Relaxed structures from a DFT study of an O vacancy near the interface of HfO2/SiO2 on Si(110)

They can include metastable forms and reference structures, such as a clean host or a free molecule. Learned potentials proposed many of the starting structures, and made any amorphous part.

A periodic cell (H4Hf34O129Si122), relaxed in r2SCAN:
289
Lattice="10.8885 0 0 0 11.549 0 -0.6497 0.8591 35.8661" pbc="T T T"
Si 2.392 5.85 0.162
Si 6.7 7.97 0.249
Si 2.537 9.863 0.24
Si 6.75 3.958 0.33
Si 8.012 5.996 0.256
Si 1.172 7.908 0.309
Si 7.895 10.031 0.329
Si 1.222 0.225 0.549
Si 6.488 0.371 0.514
Si 8.091 2.046 0.506
Si 2.578 2.133 0.453
Si 1.097 3.938 0.524
Si 3.915 5.96 2.074
Si 5.295 7.905 2.174
Si 3.876 9.799 2.216
Si 5.345 4.067 2.26
Si 9.325 5.975 2.257
Si 10.714 7.912 2.273
Si 9.318 9.848 2.261
Si 5.171 0.204 2.393
Si 10.755 0.167 2.441
Si 9.424 2.095 2.408
Si 3.922 2.179 2.363
Si 10.685 4.052 2.433
Si 2.579 5.984 4.107
Si 6.628 0.184 4.238
Si 6.649 4.07 4.217
Si 7.998 5.993 4.199
Si 1.176 7.889 4.202
Si 6.606 7.89 4.154
Si 2.556 9.792 4.192
Si 7.982 9.805 4.205
Si 1.235 0.184 4.297
Si 7.974 2.117 4.251
Si 2.532 2.156 4.258
Si 1.194 4.086 4.298
Si 5.268 0.198 6.147
Si 5.274 4.062 6.128
Si 3.901 5.978 6.09
Si 9.347 5.987 6.134
Si 5.269 7.889 6.093
Si 10.729 7.893 6.147
Si 3.923 9.812 6.123
Si 9.346 9.81 6.141
Si 10.71 0.192 6.156
Si 3.921 2.135 6.152
Si 9.354 2.129 6.174
Si 10.711 4.067 6.215
Si 1.213 0.194 8.03
Si 7.977 5.983 8.042
Si 6.596 7.889 8.029
Si 6.617 0.205 8.07
Si 2.561 2.131 8.073
Si 7.987 2.131 8.104
Si 1.196 4.05 8.141
Si 6.624 4.052 8.059
Si 2.566 5.964 8.066
Si 1.215 7.903 8.063
Si 2.572 9.823 8.064
Si 7.962 9.809 8.065
Si 9.4 5.996 9.911
Si 10.683 11.73 9.871
Si 3.877 2.14 10.028
Si 9.39 2.124 10.015
Si 5.297 4.029 10.007
Si 3.901 5.932 10.034
Si -0.153 7.919 9.972
Si 5.232 7.887 9.953
Si 3.897 9.829 10.033
Si 9.336 9.817 9.979
Si 5.255 11.756 9.99
Si -0.174 4.072 10.079
Si 6.844 4.023 11.81
Si 8.075 6.001 11.806
Si 6.686 7.879 11.783
Si 1.104 11.735 11.758
Si 2.352 2.171 11.862
Si 1.227 7.869 11.883
Si 8.016 9.825 11.946
Si 6.655 11.774 11.872
Si 8.102 2.059 11.989
Si 2.527 5.94 11.991
Si 2.502 9.845 11.969
Si 1.008 4.071 12.148
Si 5.357 4.097 13.531
Si 5.136 0.429 13.628
Si 3.818 2.337 13.611
Si 5.363 8.005 13.68
Si 4.073 9.919 13.747
Si -0.142 11.709 13.715
Si 4.051 6.005 13.802
Si 9.262 6.009 13.817
Si -0.087 7.792 13.796
Si 9.471 9.689 13.848
Si 9.214 1.897 14.126
Si 10.415 4.004 14.187
O 1.229 11.838 14.682
H 5.837 0.67 14.893
H 8.265 6.234 14.903
O 6.334 8.33 14.966
O 3.27 2.781 15.141
O 5.62 3.957 15.203
O 0.821 7.838 15.201
O 3.489 5.477 15.297
O 8.743 9.32 15.293
O 8.219 1.456 15.396
O 3.813 9.699 15.37
O 0.195 4.262 15.698
Si 4.094 4.034 15.848
Si 7.264 9.201 15.949
O 6.841 10.76 16.154
Si 1.24 11.551 16.262
O 0.4 10.178 16.442
Si 7.611 0.569 16.636
Si 0.894 8.64 16.595
Si 3.426 9.912 16.904
O 2.687 11.359 16.948
O 0.512 1.2 17.003
Si -0.193 4.55 17.239
O 2.392 8.69 17.216
O 4.059 3.932 17.439
O 9.348 5.43 17.406
O 7.184 8.426 17.353
O 6.527 1.407 17.53
O 8.804 11.664 17.64
O -0.079 8.019 17.696
O 1.036 5.285 18.009
O 10.393 3.195 18.07
O 4.535 9.916 18.081
Si 0.483 1.972 18.4
Si 8.466 5.802 18.726
O 1.945 2.349 19.007
Si 6.519 1.813 19.106
Hf 6.926 7.973 19.22
O 7.284 3.202 19.311
O 8.995 7.362 19.256
Si 10.494 8.01 19.262
Hf 3.663 3.717 19.351
Hf 9.17 11.166 19.494
O -0.08 1.035 19.64
Si 1.257 5.563 19.609
Si 4.259 9.479 19.639
O 4.811 7.904 19.66
O 5.011 2.048 19.759
O 2.849 5.578 19.842
O 7.755 9.668 19.845
O 7.3 0.654 19.979
O 0.63 7.015 20.015
O 10.418 9.468 19.98
O 8.977 5.019 20.119
O 2.768 9.801 20.125
O 0.584 4.383 20.483
O 5.061 4.785 20.463
O 5.278 10.137 20.708
Hf 7.03 4.523 20.771
O 6.731 6.688 20.969
Hf 1.625 1.48 21.073
O 3.013 2.967 21.148
Hf 4.497 6.631 21.391
O 9.059 11.307 21.535
Hf 6.939 10.789 21.593
O 3.192 12.033 21.779
Hf 10.105 4.683 21.921
Hf 4.598 2.094 21.986
O 3.102 7.96 22.005
O 0.742 11.206 21.991
O 6.405 3.04 22.072
O 9.576 7.433 22.116
Hf 2.507 9.997 22.13
Hf 10.014 9.431 22.224
O 7.804 9.2 22.537
O 8.081 5.021 22.583
O 5.673 11.999 22.629
O 9.459 2.875 22.663
O 1.031 2.163 22.832
O 3.426 5.568 22.786
Hf 7.753 7.124 22.807
O 0.966 8.788 22.944
O 0.549 5.546 22.993
O 5.626 7.402 23.069
Hf 10.153 0.88 23.224
Hf 1.801 6.983 23.443
O 3.768 2.882 23.729
O 3.813 10.018 23.742
Hf 7.605 2.915 23.757
O 8.256 0.983 23.899
O 9.788 10.48 23.883
O 5.988 4.682 24.448
Hf 4.023 4.827 24.529
Hf 4.904 8.485 24.603
O 6.322 10.118 24.619
Hf 5 11.67 24.583
Hf 1.922 2.284 24.747
O 6.068 1.876 24.791
O 8.336 6.781 24.756
O 3.351 7.126 24.82
O 0.202 1.13 25.009
O 3.153 0.758 25.26
O 2.086 4.27 25.268
O 0.692 6.811 25.358
Hf 8.304 10.54 25.419
O 7.978 3.529 25.651
Hf 7.164 5.457 26.008
O 5.871 7.084 25.988
O 9.778 9.252 26.027
Hf 9.813 7.363 26.121
O 8.878 12.036 26.497
O 3.892 5.418 26.641
O 4.531 9.244 26.586
O 5.306 11.811 26.642
Hf 6.459 2.353 26.737
Hf 1.75 5.672 26.799
O 1.609 2.04 26.884
O 7.394 9.796 27.066
Hf -0.093 12.061 27.051
O 4.409 2.568 27.17
O 8.594 6.147 27.322
Hf 3.272 0.792 27.411
O 6.235 4.291 27.391
Hf 4.462 7.342 27.448
O 1.752 10.838 27.378
O 0.147 4.657 27.562
O 2.453 7.551 27.595
Hf 5.753 10.196 27.915
O -0.111 7.405 27.984
Hf 1.124 9.042 28.257
Hf 4.403 4.18 28.41
O -0.418 1.746 28.491
O 6.809 1.695 28.535
O 2.464 4.555 28.471
O -0.498 10.449 28.474
Hf 1.045 3.04 28.701
O 5.36 8.5 28.935
Hf 9.778 5.67 28.971
O 4.899 6.06 29.019
O 4.316 11.434 29.012
O 2.645 1.828 29.258
O 8.024 11.309 29.612
O 8.257 4.624 29.724
Si 9.481 10.631 29.812
Si 7.309 1.174 29.965
O 0.198 4.338 30.128
O 1.731 8.969 30.07
O 4.689 3.29 30.301
O 9.134 9.162 30.289
Hf 4.113 1.135 30.59
O 8.352 2.193 30.634
O 9.751 6.748 30.635
Hf 5.349 7.208 30.633
O 6.039 0.913 30.924
O -0.508 11.453 30.869
Si 8.173 3.746 31.071
O 7.217 7.494 31.055
Si 8.773 7.891 31.192
O 3.987 8.397 31.368
Si 2.391 8.478 31.484
O 0.415 2.296 31.615
Si 0.053 3.885 31.697
Si 5.187 4.038 31.704
O 4.81 5.583 31.703
O 6.786 3.902 31.877
O 1.798 7.023 31.882
Si -0.241 0.881 32.111
O 9.393 4.086 32.109
O 3.281 11.76 32.107
O 1.108 4.642 32.658
O 9.007 8.351 32.728
O 1.984 9.491 32.666
O 4.418 3.083 32.796
O 9.268 1.109 32.918
Si 2.267 11.014 33.126
O 0.843 11.768 33.093
Si 1.288 6.187 33.158
O -0.182 6.622 33.641
Si 9.581 7.684 34.061
Si 4.344 3.048 34.428
Si 8.954 1.153 34.493
O 2.271 6.407 34.452
O 2.741 10.943 34.688
O 8.128 2.492 34.906
O 2.8 3.061 34.906
O 5.105 4.401 34.927
O 8.415 6.893 34.855
H 5.143 8.804 34.927
O 8.179 11.328 34.894
O 5.025 1.681 34.989
O -0.634 8.835 34.982
O -0.514 1.269 35.216
H -0.503 4.623 35.254

A periodic cell (H4Hf34O129Si122, charge +1, net moment 1 μB), relaxed in r2SCAN:
289
Lattice="10.8885 0 0 0 11.549 0 -0.6497 0.8591 35.8661" pbc="T T T"
Si 2.374 5.841 0.162
Si 2.518 9.848 0.244
Si 6.732 3.944 0.321
Si 7.99 5.985 0.256
Si 1.151 7.895 0.308
Si 6.682 7.961 0.255
Si 7.882 10.02 0.33
Si 1.207 0.212 0.549
Si 6.475 0.358 0.513
Si 8.077 2.034 0.501
Si 2.561 2.121 0.456
Si 1.081 3.927 0.525
Si 3.9 5.951 2.074
Si 5.279 7.896 2.183
Si 3.862 9.789 2.217
Si 5.329 4.056 2.255
Si 9.306 5.965 2.257
Si 10.693 7.902 2.273
Si 9.3 9.84 2.265
Si 5.157 0.195 2.393
Si 10.736 0.159 2.44
Si 9.406 2.088 2.407
Si 3.905 2.168 2.365
Si 10.668 4.044 2.435
Si 2.563 5.978 4.109
Si 6.611 0.177 4.242
Si 6.631 4.062 4.215
Si 7.981 5.985 4.201
Si 1.159 7.882 4.202
Si 6.59 7.883 4.165
Si 2.539 9.785 4.193
Si 7.965 9.799 4.212
Si 1.217 0.177 4.298
Si 2.516 2.149 4.262
Si 7.957 2.11 4.252
Si 1.178 4.08 4.3
Si 5.256 4.057 6.129
Si 3.885 5.974 6.094
Si 9.33 5.982 6.137
Si 5.254 7.885 6.108
Si 10.712 7.888 6.149
Si 3.907 9.806 6.125
Si 5.251 0.193 6.152
Si 10.693 0.187 6.161
Si 3.904 2.13 6.158
Si 9.338 2.124 6.175
Si 10.695 4.063 6.218
Si 9.329 9.805 6.15
Si 7.96 5.98 8.047
Si 1.197 11.739 8.036
Si 6.601 0.202 8.077
Si 2.544 2.128 8.082
Si 7.971 2.128 8.105
Si 1.181 4.049 8.144
Si 6.605 4.049 8.061
Si 2.55 5.963 8.071
Si 1.198 7.901 8.066
Si 6.58 7.886 8.05
Si 2.556 9.819 8.065
Si 7.946 9.807 8.079
Si 9.384 5.997 9.915
Si 10.67 11.727 9.881
Si 3.858 2.136 10.041
Si 9.376 2.122 10.015
Si 5.276 4.029 10.01
Si 3.883 5.935 10.043
Si -0.169 7.919 9.976
Si 5.22 7.887 9.984
Si 3.882 9.828 10.033
Si 9.32 9.817 9.998
Si 5.239 11.756 9.998
Si 10.699 4.072 10.079
Si 6.831 4.029 11.806
Si 8.061 6.008 11.811
Si 6.668 7.883 11.829
Si 1.083 11.727 11.776
Si 2.34 2.163 11.886
Si 1.204 7.875 11.892
Si 6.636 11.775 11.885
Si 8.083 2.062 11.984
Si 2.511 5.948 12.001
Si 2.49 9.842 11.967
Si 7.995 9.828 11.969
Si 1.004 4.071 12.141
Si 5.348 4.104 13.526
Si 5.122 0.418 13.647
Si 3.815 2.335 13.633
Si 5.359 8.006 13.745
Si 4.05 9.91 13.749
Si -0.178 11.69 13.73
Si 4.039 6.011 13.81
Si 9.255 6.013 13.817
Si -0.109 7.813 13.808
Si 9.414 9.679 13.895
Si 9.202 1.907 14.111
Si 10.411 4.009 14.156
O 1.199 11.802 14.697
H 5.818 0.626 14.921
H 8.259 6.218 14.91
O 6.265 8.326 15.095
O 3.284 2.781 15.175
O 5.632 3.975 15.201
O 0.809 7.899 15.213
O 3.48 5.481 15.309
O 8.19 1.484 15.382
O 8.696 9.281 15.355
O 3.721 9.693 15.366
O 0.203 4.283 15.677
Si 4.11 4.049 15.845
Si 7.227 9.203 16.043
O 6.846 10.777 16.228
Si 1.227 11.57 16.279
O 0.361 10.22 16.541
Si 7.617 0.607 16.634
Si 0.865 8.674 16.617
Si 3.392 9.923 16.904
O 0.547 1.265 16.998
O 2.672 11.379 16.968
Si -0.164 4.573 17.206
O 2.35 8.721 17.273
O 4.11 3.973 17.445
O 9.381 5.487 17.401
O 7.13 8.482 17.499
O 6.556 1.446 17.556
O 8.848 11.742 17.615
O -0.112 8.002 17.692
O 1.052 5.29 18.01
O 10.401 3.239 18.065
O 4.522 9.941 18.062
Si 0.55 2.056 18.377
Si 8.611 5.868 18.754
O 2.002 2.456 18.978
Si 6.561 1.892 19.113
O 8.923 7.438 19.235
O 7.233 3.348 19.259
Hf 3.703 3.744 19.335
Si 10.482 8.036 19.257
Hf 6.864 8.363 19.425
Hf 9.326 11.263 19.434
O 0.026 1.12 19.64
Si 1.237 5.543 19.618
Si 4.318 9.553 19.638
O 4.713 7.939 19.677
O 5.047 2.075 19.781
O 2.823 5.583 19.874
O 8.009 9.849 19.887
O 7.443 0.824 20.012
O 0.546 6.97 20.009
O -0.347 9.485 19.973
O 8.968 5.065 20.118
O 2.922 10.002 20.242
O 0.551 4.368 20.501
O 5.062 4.868 20.454
O 5.663 10.023 20.452
Hf 6.996 4.577 20.786
O 6.788 6.773 20.847
Hf 1.642 1.556 21.09
O 3.04 3.007 21.153
Hf 4.43 6.676 21.359
O 9.251 11.367 21.485
Hf 7.168 11.049 21.695
O 3.159 0.546 21.87
Hf 4.583 2.099 22.016
O 6.381 3.082 22.04
Hf 10.107 4.736 21.962
O 3.034 7.992 21.995
O 9.591 7.464 22.097
O 0.76 11.238 22.059
Hf 10.057 9.469 22.22
Hf 2.493 10.047 22.215
O 7.831 9.267 22.473
O 8.051 5.082 22.558
O 5.578 11.935 22.578
O 1.009 2.21 22.827
O 9.484 2.977 22.794
O 3.405 5.599 22.792
Hf 7.761 7.188 22.777
O 0.554 5.578 23.008
O 5.627 7.414 23.001
O 0.953 8.824 23.026
Hf 10.132 0.905 23.199
O 8.068 0.961 23.361
Hf 1.807 7.009 23.471
O 3.767 2.898 23.744
Hf 7.566 2.943 23.711
O 3.826 9.994 23.767
O 9.721 10.526 23.881
O 5.981 4.65 24.417
Hf 4.01 4.835 24.529
Hf 4.937 8.451 24.606
O 6.351 10.073 24.628
Hf 5.009 11.631 24.588
O 8.317 6.826 24.729
O 6.102 1.819 24.751
Hf 1.919 2.278 24.753
O 3.367 7.135 24.823
O 0.182 1.145 24.987
O 3.166 0.747 25.245
O 2.079 4.257 25.269
O 0.706 6.772 25.367
Hf 8.299 10.364 25.488
O 7.966 3.494 25.621
Hf 7.155 5.424 25.99
O 5.86 7.051 25.969
O 9.849 9.191 26.032
Hf 9.828 7.294 26.116
O 8.842 12.002 26.328
O 3.877 5.401 26.638
O 4.547 9.229 26.575
O 5.329 11.783 26.635
Hf 6.446 2.316 26.716
Hf 1.737 5.631 26.827
O 1.597 2.008 26.874
Hf -0.113 12.042 27.003
O 7.416 9.699 27.145
O 4.404 2.534 27.17
O 8.593 6.087 27.286
Hf 3.255 0.761 27.409
O 6.22 4.267 27.356
Hf 4.437 7.327 27.442
O 1.718 10.822 27.352
O 0.134 4.617 27.562
O 2.434 7.531 27.592
Hf 5.744 10.171 27.94
O -0.126 7.357 27.983
Hf 1.081 9.021 28.244
O -0.472 1.735 28.418
Hf 4.403 4.156 28.409
O 10.348 10.446 28.436
O 6.834 1.684 28.507
O 2.455 4.49 28.466
Hf 1.014 2.997 28.715
O 5.312 8.484 28.932
Hf 9.752 5.63 28.982
O 4.891 6.04 29.003
O 4.304 11.407 28.998
O 2.608 1.769 29.248
O 7.987 11.272 29.596
O 8.226 4.586 29.712
Si 9.457 10.612 29.794
Si 7.296 1.151 29.95
O 0.176 4.322 30.118
O 1.69 8.95 30.051
O 4.66 3.263 30.29
O 9.148 9.135 30.267
Hf 4.086 1.11 30.593
O 8.34 2.161 30.626
O 9.706 6.718 30.626
Hf 5.319 7.183 30.637
O -0.538 11.452 30.836
O 6.015 0.895 30.891
O 7.187 7.508 31.031
Si 8.15 3.713 31.067
Si 8.748 7.881 31.185
O 3.946 8.371 31.342
Si 2.351 8.455 31.471
O 0.393 2.278 31.573
Si 0.032 3.867 31.694
Si 5.161 4.005 31.704
O 4.791 5.553 31.689
O 6.76 3.864 31.864
O 1.759 7 31.864
Si -0.264 0.866 32.093
O 9.37 4.063 32.097
O 3.27 11.723 32.099
O 1.087 4.622 32.649
O 1.952 9.471 32.649
O 8.983 8.339 32.717
O 4.391 3.05 32.788
O 9.253 1.096 32.91
Si 2.244 10.988 33.121
O 0.829 11.755 33.059
Si 1.257 6.171 33.154
O -0.22 6.6 33.617
Si 9.558 7.672 34.056
Si 4.325 3.027 34.429
O 2.241 6.401 34.441
Si 8.946 1.136 34.492
O 2.712 10.921 34.679
O 8.387 6.888 34.847
O 8.124 2.478 34.904
O 2.781 3.046 34.904
O 5.093 4.382 34.909
H 5.12 8.797 34.936
O 8.168 11.313 34.892
O 5.008 1.661 34.984
O 10.246 8.819 34.966
O -0.513 1.246 35.197
H -0.518 4.614 35.253

A periodic cell (H4Hf34O129Si122, charge +1, net moment 1 μB), relaxed in r2SCAN:
289
Lattice="10.8885 0 0 0 11.549 0 -0.6497 0.8591 35.8661" pbc="T T T"
Si 2.383 5.843 0.172
Si 8.001 5.99 0.249
Si 2.528 9.855 0.247
Si 6.74 3.95 0.323
Si 1.165 7.9 0.311
Si 6.69 7.964 0.254
Si 7.889 10.024 0.332
Si 6.482 0.361 0.518
Si 8.081 2.04 0.511
Si 2.57 2.124 0.455
Si 1.088 3.929 0.527
Si 1.215 0.216 0.555
Si 3.907 5.953 2.08
Si 5.287 7.897 2.182
Si 3.87 9.79 2.219
Si 5.336 4.058 2.256
Si 9.314 5.966 2.253
Si 10.701 7.903 2.273
Si 9.307 9.84 2.266
Si 5.162 0.196 2.396
Si 10.741 0.16 2.443
Si 9.412 2.089 2.413
Si 3.913 2.17 2.366
Si 10.674 4.044 2.436
Si 2.568 5.976 4.113
Si 6.616 0.175 4.244
Si 6.636 4.061 4.216
Si 7.987 5.983 4.197
Si 1.164 7.88 4.203
Si 6.596 7.88 4.164
Si 2.544 9.783 4.191
Si 7.97 9.796 4.211
Si 1.223 0.175 4.299
Si 2.521 2.147 4.262
Si 7.961 2.108 4.255
Si 1.184 4.078 4.301
Si 5.259 4.052 6.128
Si 3.888 5.969 6.096
Si 9.334 5.976 6.134
Si 5.258 7.879 6.104
Si 10.714 7.883 6.147
Si 3.911 9.801 6.122
Si 9.333 9.8 6.149
Si 5.254 0.188 6.153
Si 10.696 0.183 6.159
Si 3.908 2.125 6.158
Si 9.342 2.12 6.176
Si 10.698 4.057 6.218
Si 7.962 5.971 8.043
Si 6.584 7.878 8.046
Si 1.199 11.732 8.032
Si 6.603 0.195 8.079
Si 2.546 2.12 8.081
Si 7.971 2.121 8.104
Si 1.183 4.04 8.143
Si 6.606 4.042 8.06
Si 2.552 5.955 8.072
Si 1.2 7.893 8.063
Si 2.557 9.811 8.058
Si 7.948 9.799 8.076
Si 9.386 5.982 9.91
Si 10.669 11.72 9.874
Si 3.859 2.127 10.041
Si 9.373 2.112 10.014
Si 5.275 4.019 10.008
Si 3.885 5.925 10.043
Si -0.171 7.905 9.971
Si 5.22 7.877 9.976
Si 3.882 9.817 10.023
Si 9.322 9.807 9.993
Si 5.238 11.746 9.998
Si 10.702 4.058 10.079
Si 6.824 4.015 11.807
Si 8.058 5.992 11.802
Si 6.672 7.871 11.817
Si 1.084 11.721 11.767
Si 2.349 2.151 11.892
Si 1.202 7.855 11.884
Si 2.477 9.827 11.944
Si 6.627 11.76 11.89
Si 8.076 2.049 11.98
Si 2.514 5.933 12.004
Si 7.993 9.819 11.961
Si 1.006 4.057 12.142
Si 5.35 4.084 13.537
Si 3.82 2.315 13.649
Si 5.111 0.385 13.656
Si 5.355 7.993 13.723
Si 4.027 9.881 13.721
Si -0.176 11.69 13.72
Si 4.043 5.992 13.815
Si 9.246 5.998 13.809
Si -0.121 7.796 13.791
Si 9.419 9.674 13.879
Si 9.196 1.896 14.103
Si 10.409 3.998 14.153
O 1.199 11.836 14.687
H 5.808 0.546 14.937
H 8.251 6.207 14.903
O 6.256 8.346 15.065
O 3.289 2.77 15.19
O 5.637 3.962 15.212
O 0.78 7.869 15.207
O 3.489 5.47 15.319
O 8.7 9.274 15.337
O 3.663 9.627 15.327
O 8.185 1.459 15.371
O 0.207 4.273 15.67
Si 4.116 4.037 15.86
Si 7.235 9.183 16.029
O 6.867 10.751 16.275
Si 1.235 11.569 16.263
O 0.358 10.221 16.489
Si 7.622 0.602 16.64
Si 0.827 8.669 16.596
Si 3.364 9.874 16.868
O 2.684 11.348 16.938
O 0.569 1.247 17.02
Si -0.142 4.571 17.201
O 2.306 8.696 17.268
O 9.395 5.475 17.405
O 6.542 1.452 17.532
O 4.112 3.96 17.462
O 7.135 8.402 17.455
O 8.858 11.782 17.635
O -0.178 8.041 17.673
O 1.072 5.31 17.988
O 4.503 9.858 18.018
O 10.433 3.241 18.069
Si 0.558 2.043 18.395
Si 8.619 5.837 18.758
O 2.011 2.427 19.005
Si 6.54 1.887 19.093
Si 10.461 8.054 19.246
O 7.23 3.332 19.258
O 8.919 7.409 19.253
Hf 3.696 3.73 19.354
Hf 6.86 8.283 19.372
Hf 9.292 11.297 19.463
Si 1.261 5.58 19.594
O 4.701 7.854 19.633
Si 4.266 9.452 19.582
O 0.015 1.122 19.661
O 5.04 2.066 19.78
O 7.957 9.831 19.784
O 2.846 5.589 19.865
O 7.397 0.791 19.978
O 0.577 7.016 19.968
O 10.49 9.502 19.972
O 8.969 5.032 20.119
O 2.898 9.947 20.21
O 5.603 9.939 20.411
O 0.57 4.412 20.475
O 5.063 4.806 20.519
Hf 7.009 4.532 20.815
O 6.779 6.726 20.845
Hf 1.662 1.52 21.111
O 3.05 2.985 21.173
Hf 4.451 6.646 21.379
O 9.125 11.379 21.528
Hf 7.056 10.891 21.551
Hf 10.129 4.701 21.947
O 3.204 12.068 21.874
Hf 4.61 2.105 22.037
O 3.066 7.982 21.995
O 0.759 11.221 22.015
O 6.439 3.03 22.069
O 9.606 7.456 22.095
Hf 10.052 9.458 22.203
Hf 2.509 10.019 22.201
O 7.813 9.219 22.405
O 8.092 5.065 22.568
O 5.677 11.94 22.567
O 9.478 2.909 22.688
O 1.038 2.192 22.85
O 3.405 5.591 22.802
Hf 7.778 7.154 22.78
O 0.557 5.552 23.018
O 5.647 7.409 23.006
O 0.966 8.809 22.99
Hf 10.166 0.896 23.241
Hf 1.808 6.996 23.474
O 3.853 10.003 23.749
O 3.774 2.907 23.75
Hf 7.619 2.919 23.767
O 8.254 0.995 23.86
O 9.753 10.474 23.863
O 5.996 4.687 24.427
Hf 4.026 4.849 24.548
Hf 4.964 8.465 24.609
O 6.377 10.092 24.607
Hf 5.043 11.641 24.59
O 6.062 1.872 24.743
O 8.337 6.847 24.729
Hf 1.949 2.28 24.779
O 3.383 7.149 24.812
O 0.23 1.105 25.013
O 3.199 0.747 25.263
O 2.09 4.27 25.286
O 0.71 6.808 25.362
Hf 8.335 10.503 25.457
O 7.984 3.525 25.649
Hf 7.175 5.457 25.999
O 5.876 7.074 25.976
O 9.863 9.271 26.042
Hf 9.835 7.374 26.117
O 8.888 12.029 26.489
O 3.887 5.429 26.644
O 4.575 9.254 26.579
O 5.385 11.81 26.635
Hf 6.448 2.345 26.723
Hf 1.742 5.662 26.834
O 1.625 2.021 26.893
O 7.431 9.719 27.07
Hf -0.074 12.043 27.06
O 4.411 2.561 27.16
O 8.613 6.138 27.29
Hf 3.291 0.774 27.423
O 6.225 4.301 27.355
O 1.763 10.831 27.389
Hf 4.465 7.349 27.453
O 0.153 4.625 27.572
O 2.465 7.556 27.599
Hf 5.802 10.182 27.936
O -0.085 7.371 27.967
Hf 1.119 9.036 28.264
Hf 4.416 4.174 28.417
O -0.409 1.731 28.489
O 6.813 1.769 28.536
O 2.474 4.53 28.477
O -0.503 10.435 28.478
Hf 1.049 3.021 28.733
O 5.372 8.495 28.936
Hf 9.774 5.653 28.974
O 4.901 6.057 29.013
O 4.351 11.428 29
O 2.653 1.795 29.256
O 7.995 11.323 29.533
O 8.251 4.615 29.717
Si 9.441 10.624 29.796
Si 7.308 1.19 29.949
O 0.199 4.344 30.129
O 1.71 8.953 30.075
O 4.683 3.279 30.297
O 9.044 9.166 30.262
Hf 4.119 1.122 30.603
O 8.361 2.187 30.631
O 9.741 6.767 30.602
Hf 5.336 7.189 30.649
O 6.048 0.909 30.911
O 10.321 11.445 30.864
Si 8.169 3.739 31.071
O 7.202 7.458 31.079
Si 8.752 7.889 31.188
O 3.972 8.388 31.353
Si 2.376 8.462 31.491
O 0.396 2.287 31.575
Si 0.048 3.879 31.699
Si 5.177 4.02 31.71
O 4.792 5.563 31.7
O 6.778 3.891 31.867
O 1.79 7.004 31.883
Si -0.264 0.876 32.099
O 9.388 4.089 32.103
O 3.283 11.734 32.101
O 1.105 4.625 32.66
O 9.02 8.355 32.711
O 1.974 9.478 32.668
O 4.412 3.054 32.79
O 9.259 1.119 32.92
Si 2.256 11.003 33.124
O 0.837 11.763 33.056
Si 1.277 6.173 33.166
O -0.2 6.605 33.625
Si 9.576 7.68 34.054
Si 4.337 3.03 34.431
Si 8.952 1.147 34.501
O 2.257 6.4 34.456
O 2.72 10.943 34.684
O 8.395 6.901 34.837
O 8.132 2.487 34.916
O 2.792 3.048 34.905
O 5.103 4.386 34.912
H 5.129 8.803 34.934
O 8.175 11.322 34.895
O 5.019 1.664 34.988
O -0.629 8.824 34.971
O -0.506 1.249 35.204
H -0.51 4.62 35.255
